Relaxed structures from a DFT study of Ni substituting for Si at the metastable form of the coincidence interface of Si-terminated NiSi2(111) with N-terminated TiN(111)

They can include metastable forms and reference structures, such as a clean host or a free molecule. Learned potentials proposed many of the starting structures, and made any amorphous part.

A slab (N48Ni37Si71Ti36), relaxed in r2SCAN with the first 45 atoms held:
192
Lattice="9.52 3.2978 0 -7.616 6.5957 0 0 0 37.06" pbc="T T F"
Ti 0.23 1.734 12.432
Ti 2.212 3.739 12.417
Ti -0.53 4.455 12.404
Ti -3.425 4.989 12.533
Ti -6.394 5.539 12.548
Ti -2.58 2.3 12.554
Ti 7.956 2.834 12.62
Ti 5.018 3.283 12.619
Ti 4.136 5.991 12.556
Ti 1.374 6.605 12.563
Ti -1.523 7.114 12.591
Ti -4.482 7.619 12.559
N 1.815 2.122 13.595
N -0.968 2.896 13.588
N 1.079 4.915 13.586
N 6.617 3.94 13.657
N -1.768 5.422 13.721
N 0.097 7.712 13.653
N -2.883 8.163 13.653
N 0.018 0.171 13.757
N -3.869 3.402 13.806
N 3.673 4.339 13.753
N -4.79 5.954 13.805
N 2.978 7.175 13.816
Si -5.063 4.414 14.689
Si 0.92 1.249 14.901
Si -1.271 4.122 14.89
Si 2.285 4.577 14.89
Si 6.45 4.294 15.331
Si 0.495 7.688 15.328
Si -3.096 7.839 15.33
Ni -3.22 3.271 15.869
Ni -4.995 6.576 15.873
Ni 2.54 6.683 15.871
Ni 0.652 3.313 16.087
Ni 8.339 3.252 16.106
Ni 4.474 3.402 16.109
Ni -1.339 6.583 16.13
Si -1.232 2.18 16.622
Si 2.574 2.246 16.631
Si 0.606 5.511 16.635
Si 6.363 2.216 16.683
Si -3.17 5.428 16.709
Si 4.391 5.565 16.71
Si 2.633 8.836 16.715
N 0.004 0.007 6.516
N 4.776 1.659 6.526
N 1.918 2.204 6.501
N -0.951 2.757 6.5
N -3.806 3.308 6.519
N 6.666 3.854 6.528
N 3.822 4.407 6.516
N 0.964 4.966 6.5
N -1.897 5.514 6.512
N -4.75 6.053 6.518
N 2.866 7.162 6.52
N 0.007 7.715 6.527
Ti 1.592 0.561 7.322
Ti -1.262 1.108 7.331
Ti 3.501 2.761 7.33
Ti 0.643 3.31 7.298
Ti -2.212 3.861 7.318
Ti -5.069 4.409 7.335
Ti 5.408 4.957 7.342
Ti 2.549 5.506 7.322
Ti -0.311 6.06 7.326
Ti -3.167 6.612 7.337
Ti 1.593 8.252 7.342
Ti 6.355 2.21 7.362
N 0.315 1.655 8.839
N 2.24 3.852 8.838
N -0.625 4.42 8.835
N -2.549 2.211 8.867
N 7.933 2.769 8.886
N 5.084 3.298 8.885
N -3.481 4.96 8.879
N -6.343 5.509 8.883
N 4.133 6.053 8.883
N 1.289 6.622 8.866
N -1.567 7.162 8.881
N -4.426 7.69 8.865
Ti 0.003 0.01 10.014
Ti 1.913 2.192 9.978
Ti -0.959 2.765 9.974
Ti -3.813 3.312 10.035
Ti 3.82 4.407 10.013
Ti 0.976 4.97 9.973
Ti -1.896 5.514 9.998
Ti -4.751 6.047 10.036
Ti 2.873 7.166 10.043
Ti 6.653 3.863 10.066
Ti 0.024 7.722 10.062
Ti -2.845 8.24 10.06
N 1.581 0.55 11.249
N 0.642 3.308 11.178
N -2.216 3.877 11.239
N 2.562 5.499 11.249
N 6.355 2.213 11.346
N 3.509 2.708 11.268
N -5.07 4.408 11.297
N 8.212 4.426 11.269
N 5.385 4.946 11.3
N -0.27 6.092 11.259
N -3.146 6.6 11.29
N 1.592 8.277 11.301
Si -3.192 3.3 18.177
Si -5.031 6.578 18.179
Si 2.564 6.649 18.18
Si 0.656 3.312 18.302
Si 8.319 3.32 18.314
Si 4.424 3.362 18.315
Si -1.274 6.566 18.331
Ni -1.29 2.23 19.032
Ni 2.567 2.161 19.031
Ni 6.355 2.223 19.011
Ni 0.687 5.543 19.031
Ni -3.177 5.47 19.077
Ni 4.436 5.554 19.083
Ni 2.594 8.811 19.081
Si 0.642 1.123 19.798
Si -1.238 4.419 19.794
Si 2.552 4.392 19.781
Si 6.346 4.425 19.802
Si -3.15 7.685 19.81
Si 0.657 7.729 19.798
Si -5.062 4.42 19.858
Si -1.259 2.224 21.365
Si 2.569 2.183 21.36
Si 6.353 2.227 21.355
Si -3.165 5.499 21.382
Si 0.666 5.53 21.355
Si 4.459 5.535 21.387
Si 2.563 8.809 21.385
Ni 0.644 1.115 22.137
Ni -1.231 4.434 22.126
Ni 2.562 4.382 22.102
Ni 6.364 4.424 22.141
Ni 0.626 7.734 22.128
Ni -5.066 4.431 22.192
Ni -3.14 7.691 22.151
Si -3.147 3.334 22.913
Si 0.652 3.309 22.904
Si 4.47 3.301 22.91
Si 8.265 3.324 22.941
Si 2.532 6.602 22.858
Si -5.058 6.631 22.959
Si -1.244 6.615 22.969
Si 2.561 4.38 24.442
Si 0.655 1.108 24.499
Si -5.073 4.447 24.502
Si -1.25 4.429 24.479
Si 6.381 4.421 24.48
Si -3.134 7.703 24.506
Si 0.627 7.733 24.474
Ni 2.512 6.593 25.114
Ni -3.156 3.35 25.211
Ni 0.651 3.302 25.208
Ni 4.49 3.305 25.213
Ni 8.276 3.323 25.271
Ni -5.051 6.642 25.291
Ni -1.237 6.609 25.317
Si 4.436 5.526 25.921
Si -1.292 2.218 26.043
Si 2.558 8.794 26.029
Si 2.595 2.236 26.092
Si 6.395 2.233 26.108
Si -3.168 5.544 26.12
Si 0.653 5.478 26.082
Si 2.508 6.568 27.399
Si 0.609 3.205 27.491
Si 4.539 3.349 27.593
Si -3.225 3.39 27.583
Si -1.216 6.611 27.71
Si 8.354 3.356 27.767
Si -5.115 6.726 27.78
Ni 4.418 5.558 28.12
Ni -1.446 2.295 28.306
Ni 2.591 8.698 28.254
Ni 6.412 2.23 28.399
Ni 2.708 2.378 28.384
Ni 0.661 5.376 28.389
Ni -3.179 5.577 28.419
Ni 0.646 1.22 28.681
Si -1.329 4.438 29.09
Si 0.661 7.71 29.134
Si -3.12 7.773 29.103
Si -4.985 4.381 29.225
Si 6.236 4.48 29.166
Si 2.788 4.378 29.528
Ni 2.576 6.6 29.591
Si 0.676 3.141 29.933
Si 4.594 5.567 30.631

A slab (N48Ni37Si71Ti36), relaxed in r2SCAN with the first 45 atoms held:
192
Lattice="9.52 3.2978 0 -7.616 6.5957 0 0 0 37.06" pbc="T T F"
Ti 0.23 1.734 12.432
Ti 2.212 3.739 12.417
Ti -0.53 4.455 12.404
Ti -3.425 4.989 12.533
Ti -6.394 5.539 12.548
Ti -2.58 2.3 12.554
Ti 7.956 2.834 12.62
Ti 5.018 3.283 12.619
Ti 4.136 5.991 12.556
Ti 1.374 6.605 12.563
Ti -1.523 7.114 12.591
Ti -4.482 7.619 12.559
N 1.815 2.122 13.595
N -0.968 2.896 13.588
N 1.079 4.915 13.586
N 6.617 3.94 13.657
N -1.768 5.422 13.721
N 0.097 7.712 13.653
N -2.883 8.163 13.653
N 0.018 0.171 13.757
N -3.869 3.402 13.806
N 3.673 4.339 13.753
N -4.79 5.954 13.805
N 2.978 7.175 13.816
Si -5.063 4.414 14.689
Si 0.92 1.249 14.901
Si -1.271 4.122 14.89
Si 2.285 4.577 14.89
Si 6.45 4.294 15.331
Si 0.495 7.688 15.328
Si -3.096 7.839 15.33
Ni -3.22 3.271 15.869
Ni -4.995 6.576 15.873
Ni 2.54 6.683 15.871
Ni 0.652 3.313 16.087
Ni 8.339 3.252 16.106
Ni 4.474 3.402 16.109
Ni -1.339 6.583 16.13
Si -1.232 2.18 16.622
Si 2.574 2.246 16.631
Si 0.606 5.511 16.635
Si 6.363 2.216 16.683
Si -3.17 5.428 16.709
Si 4.391 5.565 16.71
Si 2.633 8.836 16.715
N 0.004 0.007 6.516
N 4.776 1.659 6.526
N 1.918 2.204 6.501
N -0.951 2.757 6.5
N -3.806 3.308 6.519
N 6.666 3.854 6.528
N 3.822 4.407 6.516
N 0.964 4.966 6.5
N -1.897 5.514 6.512
N -4.75 6.053 6.518
N 2.866 7.162 6.52
N 0.007 7.715 6.527
Ti 1.592 0.561 7.322
Ti -1.262 1.108 7.331
Ti 3.501 2.761 7.33
Ti 0.643 3.31 7.298
Ti -2.212 3.861 7.318
Ti -5.069 4.409 7.335
Ti 5.408 4.957 7.342
Ti 2.549 5.506 7.322
Ti -0.311 6.06 7.326
Ti -3.167 6.612 7.337
Ti 1.593 8.252 7.343
Ti 6.355 2.21 7.362
N 0.315 1.655 8.839
N 2.24 3.852 8.838
N -0.625 4.42 8.835
N -2.549 2.211 8.867
N 7.933 2.769 8.886
N 5.084 3.298 8.885
N -3.481 4.96 8.879
N -6.343 5.509 8.883
N 4.133 6.053 8.883
N 1.288 6.622 8.866
N -1.567 7.162 8.881
N -4.426 7.69 8.865
Ti 0.003 0.01 10.014
Ti 1.914 2.192 9.978
Ti -0.96 2.765 9.973
Ti -3.813 3.312 10.035
Ti 3.82 4.407 10.013
Ti 0.976 4.97 9.973
Ti -1.896 5.513 9.998
Ti -4.752 6.046 10.036
Ti 2.873 7.166 10.043
Ti 6.653 3.863 10.066
Ti 0.024 7.722 10.061
Ti -2.845 8.24 10.059
N 1.581 0.55 11.249
N 0.642 3.308 11.178
N -2.215 3.877 11.238
N 2.562 5.499 11.249
N 6.355 2.213 11.345
N 3.509 2.708 11.267
N -5.07 4.408 11.297
N 8.212 4.426 11.269
N 5.385 4.945 11.3
N -0.269 6.092 11.258
N -3.146 6.6 11.29
N 1.591 8.277 11.3
Si -3.192 3.295 18.176
Si -5.032 6.574 18.181
Si 2.564 6.65 18.18
Si 0.658 3.314 18.299
Si 8.322 3.321 18.315
Si 4.423 3.36 18.317
Si -1.283 6.566 18.329
Ni -1.283 2.232 19.031
Ni 2.564 2.155 19.034
Ni 6.359 2.223 19.015
Ni 0.679 5.551 19.017
Ni -3.18 5.459 19.081
Ni 4.436 5.557 19.088
Ni 2.594 8.809 19.09
Si 0.64 1.118 19.811
Si -1.235 4.421 19.797
Si 2.542 4.395 19.759
Si 6.35 4.428 19.796
Si -3.15 7.678 19.801
Si 0.659 7.728 19.807
Si -5.066 4.419 19.874
Si 0.659 5.54 21.341
Si -1.255 2.225 21.365
Si 2.563 2.172 21.362
Si 6.359 2.226 21.358
Si -3.17 5.487 21.388
Si 4.45 5.536 21.391
Si 2.561 8.806 21.399
Ni -1.221 4.438 22.129
Ni 2.537 4.384 22.057
Ni 6.368 4.431 22.129
Ni -3.134 7.677 22.132
Ni 0.63 7.731 22.146
Ni 0.635 1.107 22.159
Ni -5.076 4.426 22.221
Si 4.452 3.304 22.841
Si -3.138 3.334 22.913
Si 0.658 3.305 22.917
Si 2.525 6.581 22.877
Si 8.251 3.32 22.96
Si -5.051 6.633 22.976
Si -1.244 6.619 22.985
Si 2.544 4.377 24.409
Si 0.653 1.101 24.524
Si -5.074 4.424 24.54
Si -1.237 4.44 24.479
Si 6.37 4.427 24.48
Si -3.128 7.708 24.502
Si 0.613 7.734 24.504
Ni 4.455 3.323 25.06
Ni 2.497 6.549 25.137
Ni 0.663 3.295 25.222
Ni -3.127 3.36 25.196
Ni 8.235 3.319 25.295
Ni -1.235 6.622 25.338
Ni -5.038 6.672 25.304
Si 4.461 5.459 25.942
Si 2.553 8.77 25.927
Si -1.29 2.207 26.034
Si 0.64 5.467 26.093
Si -3.16 5.559 26.121
Si 2.692 2.298 26.21
Si 6.261 2.303 26.166
Si 0.559 3.189 27.479
Si 2.443 6.498 27.5
Ni 4.522 3.304 27.56
Si -3.148 3.447 27.562
Si -1.17 6.565 27.738
Si 8.394 3.31 27.779
Si -5.141 6.73 27.766
Ni 4.455 5.789 28.099
Ni 2.662 8.578 28.108
Ni -1.397 2.274 28.294
Ni 0.701 5.323 28.438
Ni -3.189 5.635 28.434
Ni -1.062 8.745 28.423
Ni 2.457 2.383 28.51
Si -3.141 7.942 28.815
Ni 0.602 0.986 28.923
Si 6.157 4.434 28.913
Si -1.355 4.434 29.146
Si 2.861 4.52 29.121
Si 0.777 7.622 29.209
Si -4.99 4.429 29.42
Si 0.533 3.058 29.936
Si 2.508 9.017 30.34
Si 4.586 5.482 30.485

A slab (N48Ni37Si71Ti36), relaxed in r2SCAN with the first 45 atoms held:
192
Lattice="9.52 3.2978 0 -7.616 6.5957 0 0 0 37.06" pbc="T T F"
Ti 0.23 1.734 12.432
Ti 2.212 3.739 12.417
Ti -0.53 4.455 12.404
Ti -3.425 4.989 12.533
Ti -6.394 5.539 12.548
Ti -2.58 2.3 12.554
Ti 7.956 2.834 12.62
Ti 5.018 3.283 12.619
Ti 4.136 5.991 12.556
Ti 1.374 6.605 12.563
Ti -1.523 7.114 12.591
Ti -4.482 7.619 12.559
N 1.815 2.122 13.595
N -0.968 2.896 13.588
N 1.079 4.915 13.586
N 6.617 3.94 13.657
N -1.768 5.422 13.721
N 0.097 7.712 13.653
N -2.883 8.163 13.653
N 0.018 0.171 13.757
N -3.869 3.402 13.806
N 3.673 4.339 13.753
N -4.79 5.954 13.805
N 2.978 7.175 13.816
Si -5.063 4.414 14.689
Si 0.92 1.249 14.901
Si -1.271 4.122 14.89
Si 2.285 4.577 14.89
Si 6.45 4.294 15.331
Si 0.495 7.688 15.328
Si -3.096 7.839 15.33
Ni -3.22 3.271 15.869
Ni -4.995 6.576 15.873
Ni 2.54 6.683 15.871
Ni 0.652 3.313 16.087
Ni 8.339 3.252 16.106
Ni 4.474 3.402 16.109
Ni -1.339 6.583 16.13
Si -1.232 2.18 16.622
Si 2.574 2.246 16.631
Si 0.606 5.511 16.635
Si 6.363 2.216 16.683
Si -3.17 5.428 16.709
Si 4.391 5.565 16.71
Si 2.633 8.836 16.715
N 0.004 0.007 6.516
N 4.776 1.659 6.526
N 1.918 2.204 6.501
N -0.951 2.757 6.5
N -3.806 3.308 6.519
N 6.666 3.854 6.528
N 3.822 4.407 6.516
N 0.964 4.966 6.5
N -1.897 5.514 6.512
N -4.75 6.053 6.518
N 2.866 7.162 6.52
N 0.007 7.716 6.527
Ti 1.592 0.562 7.322
Ti -1.262 1.108 7.331
Ti 3.501 2.761 7.33
Ti 0.643 3.31 7.298
Ti -2.212 3.861 7.318
Ti -5.069 4.409 7.335
Ti 5.408 4.957 7.342
Ti 2.549 5.506 7.323
Ti -0.311 6.06 7.326
Ti -3.167 6.612 7.337
Ti 1.592 8.253 7.343
Ti 6.355 2.21 7.362
N 0.315 1.655 8.839
N 2.24 3.852 8.839
N -0.625 4.42 8.835
N -2.549 2.211 8.867
N 7.933 2.769 8.886
N 5.084 3.298 8.886
N -3.481 4.96 8.879
N -6.343 5.509 8.884
N 4.134 6.053 8.883
N 1.289 6.623 8.866
N -1.567 7.162 8.881
N -4.426 7.69 8.865
Ti 0.004 0.01 10.014
Ti 1.914 2.192 9.978
Ti -0.959 2.765 9.974
Ti -3.813 3.312 10.035
Ti 3.82 4.407 10.013
Ti 0.976 4.97 9.973
Ti -1.896 5.514 9.998
Ti -4.751 6.046 10.036
Ti 2.873 7.166 10.043
Ti 6.653 3.863 10.067
Ti 0.024 7.722 10.062
Ti -2.845 8.24 10.06
N 1.581 0.55 11.249
N 0.642 3.307 11.178
N -2.216 3.877 11.239
N 2.562 5.499 11.249
N 6.355 2.214 11.346
N 3.509 2.709 11.268
N -5.07 4.408 11.298
N 8.212 4.426 11.269
N 5.385 4.946 11.3
N -0.27 6.092 11.259
N -3.146 6.6 11.29
N 1.592 8.277 11.301
Si -3.195 3.296 18.174
Si -5.031 6.581 18.179
Si 2.563 6.649 18.18
Si 0.655 3.316 18.301
Si 8.322 3.317 18.314
Si 4.425 3.36 18.316
Si -1.276 6.564 18.331
Ni -1.291 2.229 19.023
Ni 2.565 2.167 19.034
Ni 6.359 2.222 19.015
Ni 0.685 5.545 19.037
Ni -3.182 5.461 19.074
Ni 4.434 5.551 19.085
Ni 2.599 8.811 19.084
Si 0.639 1.124 19.795
Si -1.239 4.416 19.791
Si 2.55 4.398 19.79
Si 6.347 4.426 19.8
Si -3.151 7.68 19.795
Si 0.663 7.729 19.805
Si -5.064 4.412 19.866
Si -1.263 2.224 21.353
Si 2.567 2.191 21.359
Si 6.362 2.221 21.357
Si -3.17 5.484 21.377
Si 0.666 5.533 21.362
Si 4.457 5.53 21.39
Si 2.567 8.805 21.389
Ni 0.638 1.12 22.13
Ni -1.235 4.429 22.122
Ni 2.557 4.394 22.122
Ni 6.367 4.423 22.14
Ni -3.141 7.678 22.124
Ni 0.64 7.733 22.144
Ni -5.07 4.411 22.21
Si -3.141 3.327 22.925
Si 0.644 3.313 22.904
Si 4.47 3.29 22.876
Si 8.263 3.324 22.949
Si -5.066 6.622 22.92
Si -1.24 6.611 22.948
Si 2.533 6.605 22.917
Si 0.626 1.116 24.48
Si -5.077 4.42 24.522
Si -1.243 4.427 24.479
Si 2.559 4.407 24.46
Si 6.376 4.43 24.482
Si -3.128 7.683 24.465
Si 0.644 7.729 24.495
Ni 0.644 3.309 25.207
Ni 4.485 3.276 25.159
Ni -3.142 3.353 25.236
Ni -5.075 6.636 25.223
Ni 2.518 6.602 25.22
Ni 8.261 3.333 25.285
Ni -1.228 6.607 25.284
Si 4.455 5.498 25.89
Si 2.583 2.256 26.01
Si 2.535 8.797 26.042
Si -1.291 2.23 26.072
Si 6.391 2.216 26.09
Si -3.166 5.541 26.068
Si 0.667 5.497 26.107
Si 0.631 3.218 27.497
Si 4.564 3.284 27.535
Si -5.123 6.725 27.509
Si -3.235 3.422 27.716
Si -1.21 6.619 27.671
Si 2.593 6.591 27.695
Si 8.358 3.397 27.792
Ni 4.477 5.411 28.061
Ni -1.36 2.32 28.337
Ni 2.69 2.381 28.278
Ni -3.173 5.686 28.329
Ni 2.549 8.757 28.283
Ni 0.679 5.407 28.407
Ni -1.186 8.816 28.384
Ni 0.736 1.188 28.871
Si -1.354 4.499 29.101
Ni 4.495 7.577 29.059
Si 0.688 7.67 29.074
Si -3.134 7.823 29.135
Si 6.305 4.451 29.166
Si 2.711 4.519 29.304
Si -5.213 6.424 29.891
Si 0.673 3.233 29.954
Si 4.571 5.679 30.404

A slab (N48Ni36Si72Ti36), relaxed in r2SCAN with the first 45 atoms held:
192
Lattice="9.52 3.2978 0 -7.616 6.5957 0 0 0 37.06" pbc="T T F"
Ti 0.23 1.734 12.432
Ti 2.212 3.739 12.417
Ti -0.53 4.455 12.404
Ti -3.425 4.989 12.533
Ti -6.394 5.539 12.548
Ti -2.58 2.3 12.554
Ti 7.956 2.834 12.62
Ti 5.018 3.283 12.619
Ti 4.136 5.991 12.556
Ti 1.374 6.605 12.563
Ti -1.523 7.114 12.591
Ti -4.482 7.619 12.559
N 1.815 2.122 13.595
N -0.968 2.896 13.588
N 1.079 4.915 13.586
N 6.617 3.94 13.657
N -1.768 5.422 13.721
N 0.097 7.712 13.653
N -2.883 8.163 13.653
N 0.018 0.171 13.757
N -3.869 3.402 13.806
N 3.673 4.339 13.753
N -4.79 5.954 13.805
N 2.978 7.175 13.816
Si -5.063 4.414 14.689
Si 0.92 1.249 14.901
Si -1.271 4.122 14.89
Si 2.285 4.577 14.89
Si 6.45 4.294 15.331
Si 0.495 7.688 15.328
Si -3.096 7.839 15.33
Ni -3.22 3.271 15.869
Ni -4.995 6.576 15.873
Ni 2.54 6.683 15.871
Ni 0.652 3.313 16.087
Ni 8.339 3.252 16.106
Ni 4.474 3.402 16.109
Ni -1.339 6.583 16.13
Si -1.232 2.18 16.622
Si 2.574 2.246 16.631
Si 0.606 5.511 16.635
Si 6.363 2.216 16.683
Si -3.17 5.428 16.709
Si 4.391 5.565 16.71
Si 2.633 8.836 16.715
N 0.004 0.008 6.516
N 4.776 1.66 6.526
N 1.918 2.205 6.501
N -0.952 2.758 6.5
N -3.806 3.309 6.519
N 6.666 3.855 6.528
N 3.822 4.408 6.516
N 0.963 4.967 6.5
N -1.898 5.514 6.512
N -4.75 6.054 6.518
N 2.866 7.163 6.52
N 0.007 7.716 6.527
Ti 1.592 0.562 7.322
Ti -1.262 1.109 7.331
Ti 3.5 2.762 7.33
Ti 0.643 3.311 7.297
Ti -2.212 3.862 7.318
Ti -5.069 4.41 7.335
Ti 5.407 4.958 7.342
Ti 2.548 5.507 7.323
Ti -0.311 6.061 7.326
Ti -3.168 6.613 7.337
Ti 1.592 8.253 7.343
Ti 6.355 2.211 7.362
N 0.315 1.655 8.839
N 2.24 3.852 8.839
N -0.625 4.42 8.835
N -2.55 2.211 8.867
N 7.932 2.769 8.886
N 5.084 3.298 8.886
N -3.481 4.961 8.879
N -6.343 5.51 8.884
N 4.133 6.053 8.883
N 1.288 6.623 8.866
N -1.567 7.163 8.881
N -4.427 7.69 8.865
Ti 0.003 0.011 10.014
Ti 1.913 2.192 9.978
Ti -0.959 2.765 9.974
Ti -3.813 3.313 10.035
Ti 3.819 4.407 10.013
Ti 0.975 4.97 9.973
Ti -1.896 5.514 9.998
Ti -4.751 6.047 10.036
Ti 2.873 7.167 10.043
Ti 6.653 3.864 10.067
Ti 0.024 7.723 10.062
Ti -2.845 8.24 10.06
N 1.581 0.55 11.249
N 0.642 3.308 11.178
N -2.216 3.877 11.239
N 2.562 5.499 11.249
N 6.355 2.214 11.346
N 3.509 2.709 11.268
N -5.07 4.408 11.298
N 8.212 4.427 11.269
N 5.385 4.946 11.3
N -0.269 6.093 11.259
N -3.146 6.6 11.29
N 1.591 8.277 11.301
Si -3.193 3.298 18.175
Si -5.032 6.578 18.18
Si 2.566 6.648 18.18
Si 0.657 3.314 18.301
Si 8.322 3.317 18.314
Si 4.428 3.359 18.317
Si -1.275 6.563 18.331
Ni -1.29 2.23 19.024
Ni 2.567 2.164 19.034
Ni 6.361 2.22 19.015
Ni 0.687 5.544 19.032
Ni -3.181 5.465 19.077
Ni 4.438 5.549 19.085
Ni 2.595 8.808 19.085
Si 0.639 1.122 19.791
Si -1.238 4.418 19.788
Si 2.552 4.397 19.787
Si 6.351 4.422 19.803
Si -3.15 7.682 19.801
Si 0.661 7.726 19.809
Si -5.065 4.412 19.863
Si -1.259 2.223 21.354
Si 2.568 2.187 21.36
Si 6.363 2.22 21.358
Si -3.169 5.488 21.38
Si 0.67 5.53 21.357
Si 4.462 5.527 21.39
Si 2.562 8.8 21.388
Ni 0.638 1.113 22.127
Ni -1.23 4.431 22.117
Ni 2.561 4.391 22.115
Ni 6.376 4.418 22.146
Ni -3.138 7.685 22.137
Ni -5.071 4.412 22.203
Ni 0.636 7.723 22.153
Si -3.14 3.329 22.913
Si 0.648 3.308 22.892
Si 4.474 3.296 22.889
Si -5.064 6.622 22.918
Si 2.534 6.6 22.913
Si 8.27 3.313 22.955
Si -1.246 6.606 22.962
Si 2.558 4.401 24.449
Si 0.634 1.104 24.475
Si -5.08 4.425 24.508
Si -1.242 4.425 24.467
Si 6.393 4.417 24.484
Si -3.13 7.696 24.476
Si 0.631 7.717 24.503
Ni -3.138 3.35 25.215
Ni 0.647 3.298 25.197
Ni 4.494 3.297 25.183
Ni -5.067 6.636 25.226
Ni 2.516 6.592 25.215
Ni 8.28 3.311 25.3
Ni -1.251 6.597 25.317
Si 4.461 5.513 25.908
Si -1.277 2.21 26.05
Si 2.594 2.259 26.006
Si -3.178 5.533 26.102
Si 0.649 5.478 26.094
Si -1.223 8.809 26.101
Si 2.55 8.781 26.08
Si 0.629 3.208 27.487
Si 4.568 3.321 27.549
Si -5.129 6.762 27.511
Si -3.179 3.385 27.588
Si 2.522 6.544 27.605
Si -1.256 6.586 27.716
Si 8.391 3.338 27.823
Ni 4.483 5.506 28.091
Ni -1.363 2.288 28.315
Ni 2.705 2.389 28.269
Ni 0.649 5.391 28.402
Ni -3.28 5.583 28.414
Ni 2.639 8.664 28.36
Ni -1.192 8.797 28.385
Ni 0.741 1.162 28.842
Si -1.378 4.453 29.137
Si 0.694 7.66 29.11
Si -3.119 7.809 29.136
Si 6.289 4.443 29.152
Si 2.724 4.506 29.271
Si 4.481 7.509 29.278
Si 0.664 3.232 29.938
Si -5.181 6.595 29.96
Si 4.551 5.463 30.566
